Relaxed surfaces of LiCuWO4 (R-3)

Miller indices refer to the conventional cell with roughly a = 14.3 Å, c = 9.6 Å. A slab's termination, or an adsorbate's site, needn't be the most stable one. Unless it was free, the lattice is the bulk crystal's, which may come from another functional.

A (21-31) slab (12 Cu, 12 Li, 48 O and 12 W atoms), relaxed in r2SCAN with the first 32 atoms held:
84
Lattice="9.0027 0 0 0.6168 15.3056 0 0 0 23.032" pbc="T T F"
W 9.018 7.75 9.927
W 3.443 14.072 9.894
Cu 1.772 4.784 10.349
Cu 5.083 11.173 10.283
O 1.082 2.904 10.436
O 4.199 7.627 10.38
O 4.842 13.149 10.538
Cu 5.937 6.682 10.706
O 7.991 13.481 10.673
Li 9.368 14.892 10.83
O 4.632 3.18 10.928
O 7.518 7.902 10.902
O 1.36 8.458 10.866
O 2.078 13.998 11.049
Li 3.998 1.395 11.286
Li 1.156 10.354 11.39
Li 6.285 13.793 11.642
Li 2.827 7.446 11.746
O 5.363 10.149 11.983
O 8.309 0.94 12.13
O 2.192 5.661 12.104
O 5.464 0.384 12.166
Li 7.076 9.255 12.202
Cu 0.888 2.159 12.326
O 8.453 10.666 12.359
O 2.599 10.998 12.494
O 5.742 5.938 12.596
O 2.625 1.215 12.652
Cu 5.053 4.058 12.683
Cu 2.358 12.974 12.749
W 6.809 1.091 13.105
W 3.998 10.075 13.138
O 1.859 2.205 7.688
O 2.938 7.647 7.793
O 5.778 7.98 7.886
O 8.66 13.152 7.908
Li 1.083 14.374 7.86
Li 3.53 1.45 8.018
Li 2.108 6.014 7.971
O 4.915 2.698 8.128
O 8.26 3.309 8.306
O 2.817 13.524 8.333
Cu 6.792 9.44 8.456
O 8.764 8.799 8.554
W 4.241 8.354 8.733
O 4.033 10.183 8.798
W 0.535 2.217 8.856
O 3.236 4.871 8.944
O 9.015 0.501 9.068
Cu 7.961 5.238 9.086
Cu 2.465 10.97 9.186
O 6.937 11.174 9.188
W 4.737 3.966 9.313
O 6.116 5.135 9.324
O 0.604 6.108 9.251
W 8.335 12.292 9.391
O 3.365 0.455 9.687
O 0.835 11.404 9.834
O 6.606 12.743 13.198
O 3.459 8.387 13.345
W 8.109 11.855 13.641
O 0.708 3.707 13.708
W 2.087 4.875 13.719
O 6.22 2.734 13.781
O 9.507 12.973 13.844
Cu 4.976 13.177 13.846
Cu 7.866 3.603 13.946
O 6.812 8.34 13.964
O 3.588 3.97 14.088
W 6.289 6.624 14.176
O 3.408 13.964 14.234
W 2.584 0.487 14.299
O 7.063 0.043 14.478
Cu 0.649 14.707 14.575
O 7.567 5.532 14.726
O 4.624 10.623 14.699
O 1.909 6.144 14.904
Li 3.294 7.391 15.014
O 1.047 0.862 15.145
Li 4.716 2.828 15.061
O 7.784 10.995 15.124
O 3.886 1.194 15.239
Li 6.358 9.773 15.172
O 4.966 6.637 15.344

A (21-31) slab (12 Cu, 12 Li, 48 O and 12 W atoms), relaxed in r2SCAN with the first 49 atoms held:
84
Lattice="9.0027 0 0 0.6168 15.3056 0 0 0 23.032" pbc="T T F"
O 1.859 2.205 6.438
O 2.938 7.647 6.543
O 5.778 7.98 6.636
Li 1.083 14.374 6.61
Li 2.108 6.014 6.721
O 8.66 13.152 6.658
Li 3.53 1.45 6.768
O 4.915 2.698 6.878
O 8.26 3.309 7.056
O 2.817 13.524 7.083
Cu 6.792 9.44 7.206
O 8.764 8.799 7.304
W 4.241 8.354 7.483
O 4.033 10.183 7.548
W 0.535 2.217 7.606
O 3.236 4.871 7.694
O 9.015 0.501 7.818
Cu 7.961 5.238 7.836
Cu 2.465 10.97 7.936
O 6.937 11.174 7.938
O 0.604 6.108 8.001
W 4.737 3.966 8.063
O 6.116 5.135 8.074
W 8.335 12.292 8.141
O 3.365 0.455 8.437
O 0.835 11.404 8.584
W 3.443 14.072 8.644
W 9.018 7.75 8.677
Cu 5.083 11.173 9.033
Cu 1.772 4.784 9.099
O 4.199 7.627 9.13
O 1.082 2.904 9.186
O 4.842 13.149 9.288
O 7.991 13.481 9.423
Cu 5.937 6.682 9.456
O 1.36 8.458 9.616
Li 9.368 14.892 9.58
O 4.632 3.18 9.678
O 7.518 7.902 9.652
O 2.078 13.998 9.799
Li 3.998 1.395 10.036
Li 1.156 10.354 10.14
Li 6.285 13.793 10.392
Li 2.827 7.446 10.496
O 5.363 10.149 10.733
O 5.464 0.384 10.916
O 8.309 0.94 10.88
O 2.192 5.661 10.854
Li 7.076 9.255 10.952
Cu 4.921 4.537 10.916
O 8.468 10.658 11.104
Cu 0.586 2.374 11.18
O 2.634 11.16 11.334
O 5.442 6.242 11.442
O 2.528 1.252 11.463
Cu 2.415 13.192 11.623
W 6.798 1.105 11.871
W 4.002 10.133 11.906
O 6.603 12.733 11.937
O 3.385 8.471 12.095
O 6.23 2.767 12.44
W 8.117 11.86 12.377
W 2.118 4.959 12.504
O 0.752 3.773 12.572
O 9.488 13.007 12.567
Cu 7.866 3.657 12.666
Cu 5.029 13.255 12.65
O 3.676 4.151 12.783
O 6.869 8.409 12.75
W 6.202 6.76 13.002
W 2.56 0.555 13.106
O 3.485 14.036 13.124
O 7.036 0.083 13.267
Cu 0.638 14.733 13.302
O 7.416 5.544 13.42
O 4.66 10.619 13.471
Li 4.753 2.927 13.652
O 1.934 6.254 13.662
Li 3.261 7.547 13.819
O 1 0.892 13.92
O 7.815 11.026 13.878
O 3.837 1.362 14.003
Li 6.377 9.825 13.975
O 4.975 6.905 14.259

A (21-31) slab with CO added as an adsorbate (1 C, 12 Cu, 12 Li, 49 O and 12 W atoms), relaxed in r2SCAN with the first 49 atoms held:
86
Lattice="9.0027 0 0 0.6168 15.3056 0 0 0 23.032" pbc="T T F"
O 1.859 2.205 6.438
O 2.938 7.647 6.543
O 5.778 7.98 6.636
Li 1.083 14.374 6.61
Li 2.108 6.014 6.721
O 8.66 13.152 6.658
Li 3.53 1.45 6.768
O 4.915 2.698 6.878
O 8.26 3.309 7.056
O 2.817 13.524 7.083
Cu 6.792 9.44 7.206
O 8.764 8.799 7.304
W 4.241 8.354 7.483
O 4.033 10.183 7.548
W 0.535 2.217 7.606
O 3.236 4.871 7.694
O 9.015 0.501 7.818
Cu 7.961 5.238 7.836
Cu 2.465 10.97 7.936
O 6.937 11.174 7.938
O 0.604 6.108 8.001
W 4.737 3.966 8.063
O 6.116 5.135 8.074
W 8.335 12.292 8.141
O 3.365 0.455 8.437
O 0.835 11.404 8.584
W 3.443 14.072 8.644
W 9.018 7.75 8.677
Cu 5.083 11.173 9.033
Cu 1.772 4.784 9.099
O 4.199 7.627 9.13
O 1.082 2.904 9.186
O 4.842 13.149 9.288
O 7.991 13.481 9.423
Cu 5.937 6.682 9.456
O 1.36 8.458 9.616
Li 9.368 14.892 9.58
O 4.632 3.18 9.678
O 7.518 7.902 9.652
O 2.078 13.998 9.799
Li 3.998 1.395 10.036
Li 1.156 10.354 10.14
Li 6.285 13.793 10.392
Li 2.827 7.446 10.496
O 5.363 10.149 10.733
O 5.464 0.384 10.916
O 8.309 0.94 10.88
O 2.192 5.661 10.854
Li 7.076 9.255 10.952
Cu 4.935 4.545 10.904
O 8.406 10.671 11
Cu 0.705 2.301 11.167
O 2.652 11.17 11.32
O 2.563 1.269 11.398
O 5.427 6.253 11.451
Cu 2.334 13.225 11.712
W 6.814 1.074 11.88
W 4.027 10.191 11.92
O 6.525 12.714 11.956
O 3.431 8.534 12.194
W 8.079 11.883 12.274
O 6.313 2.768 12.416
O 9.438 13.055 12.361
W 2.153 4.927 12.496
O 0.808 3.724 12.589
O 3.935 13.939 12.596
Cu 7.935 3.654 12.656
O 3.714 4.116 12.764
O 6.842 8.437 12.752
W 2.859 0.383 12.922
W 6.214 6.769 12.999
Cu 0.824 14.684 13.233
O 7.158 0.055 13.261
O 7.461 5.575 13.374
O 4.728 10.841 13.434
Li 4.83 2.901 13.594
Cu 5.328 12.951 13.605
O 1.977 6.21 13.671
O 4.197 1.172 13.755
O 7.893 11.041 13.8
Li 3.29 7.503 13.85
Li 6.444 9.874 13.943
O 1.421 0.557 13.983
O 5.01 6.87 14.282
C 5.903 13.395 15.219
O 6.282 13.717 16.241

A (21-31) slab with CO added as an adsorbate (1 C, 12 Cu, 12 Li, 49 O and 12 W atoms), relaxed in r2SCAN with the first 49 atoms held:
86
Lattice="9.0027 0 0 0.6168 15.3056 0 0 0 23.032" pbc="T T F"
O 1.859 2.205 6.438
O 2.938 7.647 6.543
O 5.778 7.98 6.636
Li 1.083 14.374 6.61
Li 2.108 6.014 6.721
O 8.66 13.152 6.658
Li 3.53 1.45 6.768
O 4.915 2.698 6.878
O 8.26 3.309 7.056
O 2.817 13.524 7.083
Cu 6.792 9.44 7.206
O 8.764 8.799 7.304
W 4.241 8.354 7.483
O 4.033 10.183 7.548
W 0.535 2.217 7.606
O 3.236 4.871 7.694
O 9.015 0.501 7.818
Cu 7.961 5.238 7.836
Cu 2.465 10.97 7.936
O 6.937 11.174 7.938
O 0.604 6.108 8.001
W 4.737 3.966 8.063
O 6.116 5.135 8.074
W 8.335 12.292 8.141
O 3.365 0.455 8.437
O 0.835 11.404 8.584
W 3.443 14.072 8.644
W 9.018 7.75 8.677
Cu 5.083 11.173 9.033
Cu 1.772 4.784 9.099
O 4.199 7.627 9.13
O 1.082 2.904 9.186
O 4.842 13.149 9.288
O 7.991 13.481 9.423
Cu 5.937 6.682 9.456
O 1.36 8.458 9.616
Li 9.368 14.892 9.58
O 4.632 3.18 9.678
O 7.518 7.902 9.652
O 2.078 13.998 9.799
Li 3.998 1.395 10.036
Li 1.156 10.354 10.14
Li 6.285 13.793 10.392
Li 2.827 7.446 10.496
O 5.363 10.149 10.733
O 5.464 0.384 10.916
O 8.309 0.94 10.88
O 2.192 5.661 10.854
Li 7.076 9.255 10.952
Cu 4.935 4.533 10.917
Cu 0.596 2.388 11.149
O 8.462 10.703 11.088
O 2.476 1.243 11.406
O 5.494 6.223 11.444
O 2.604 11.046 11.352
Cu 2.296 13 11.552
W 6.812 1.076 11.875
W 4.019 10.083 11.922
O 6.576 12.758 11.947
O 3.453 8.403 12.116
W 8.127 11.924 12.352
O 6.235 2.723 12.472
W 2.125 4.935 12.495
O 9.464 13.106 12.528
O 0.756 3.751 12.585
Cu 4.955 13.24 12.583
Cu 7.864 3.637 12.678
O 3.682 4.115 12.742
O 6.884 8.417 12.757
W 2.434 0.508 13.032
W 6.252 6.751 13.001
O 3.377 14.011 12.973
O 7.014 0.048 13.277
O 7.492 5.554 13.398
O 4.676 10.596 13.48
Li 4.671 2.823 13.614
O 0.812 0.646 13.735
O 1.97 6.213 13.676
Li 3.317 7.481 13.837
O 7.867 11.092 13.867
O 3.631 1.337 14.019
Li 6.437 9.866 13.956
Cu 9.17 14.497 14.207
O 5.032 6.846 14.269
C 9.109 13.597 15.725
O 9.077 13.006 16.695

A (21-31) slab (12 Cu, 12 Li, 48 O and 12 W atoms), relaxed in r2SCAN with the first 49 atoms held:
84
Lattice="9.0027 0 0 0.6168 15.3056 0 0 0 23.032" pbc="T T F"
O 1.859 2.205 6.438
O 2.938 7.647 6.543
O 5.778 7.98 6.636
Li 1.083 14.374 6.61
Li 2.108 6.014 6.721
O 8.66 13.152 6.658
Li 3.53 1.45 6.768
O 4.915 2.698 6.878
O 8.26 3.309 7.056
O 2.817 13.524 7.083
Cu 6.792 9.44 7.206
O 8.764 8.799 7.304
W 4.241 8.354 7.483
O 4.033 10.183 7.548
W 0.535 2.217 7.606
O 3.236 4.871 7.694
O 9.015 0.501 7.818
Cu 7.961 5.238 7.836
Cu 2.465 10.97 7.936
O 6.937 11.174 7.938
O 0.604 6.108 8.001
W 4.737 3.966 8.063
O 6.116 5.135 8.074
W 8.335 12.292 8.141
O 3.365 0.455 8.437
O 0.835 11.404 8.584
W 3.443 14.072 8.644
W 9.018 7.75 8.677
Cu 5.083 11.173 9.033
Cu 1.772 4.784 9.099
O 4.199 7.627 9.13
O 1.082 2.904 9.186
O 4.842 13.149 9.288
O 7.991 13.481 9.423
Cu 5.937 6.682 9.456
O 1.36 8.458 9.616
Li 9.368 14.892 9.58
O 4.632 3.18 9.678
O 7.518 7.902 9.652
O 2.078 13.998 9.799
Li 3.998 1.395 10.036
Li 1.156 10.354 10.14
Li 6.285 13.793 10.392
Li 2.827 7.446 10.496
O 5.363 10.149 10.733
O 5.464 0.384 10.916
O 8.309 0.94 10.88
O 2.192 5.661 10.854
Li 7.076 9.255 10.952
Cu 4.946 4.533 10.914
O 8.409 10.671 11.03
Cu 0.651 2.337 11.166
O 2.619 11.088 11.295
O 2.57 1.396 11.419
O 5.465 6.239 11.448
Cu 2.421 13.171 11.714
W 6.81 1.092 11.873
W 4.016 10.137 11.901
O 6.555 12.733 11.947
O 3.443 8.473 12.155
W 8.09 11.9 12.293
O 6.296 2.788 12.405
O 9.487 13.042 12.395
W 2.147 4.954 12.506
O 0.813 3.74 12.606
O 3.931 14.129 12.644
Cu 7.939 3.643 12.652
O 6.884 8.416 12.748
O 3.722 4.18 12.789
W 2.809 0.548 12.972
W 6.236 6.757 13.001
Cu 4.719 12.509 13.04
Cu 0.831 14.683 13.22
O 7.139 0.09 13.261
O 7.467 5.554 13.4
O 4.737 10.673 13.49
Li 4.865 3.002 13.634
O 1.949 6.249 13.665
O 7.848 11.079 13.822
O 4.088 1.353 13.866
Li 3.303 7.491 13.862
O 1.311 0.669 13.955
Li 6.493 9.827 13.969
O 5.025 6.88 14.277
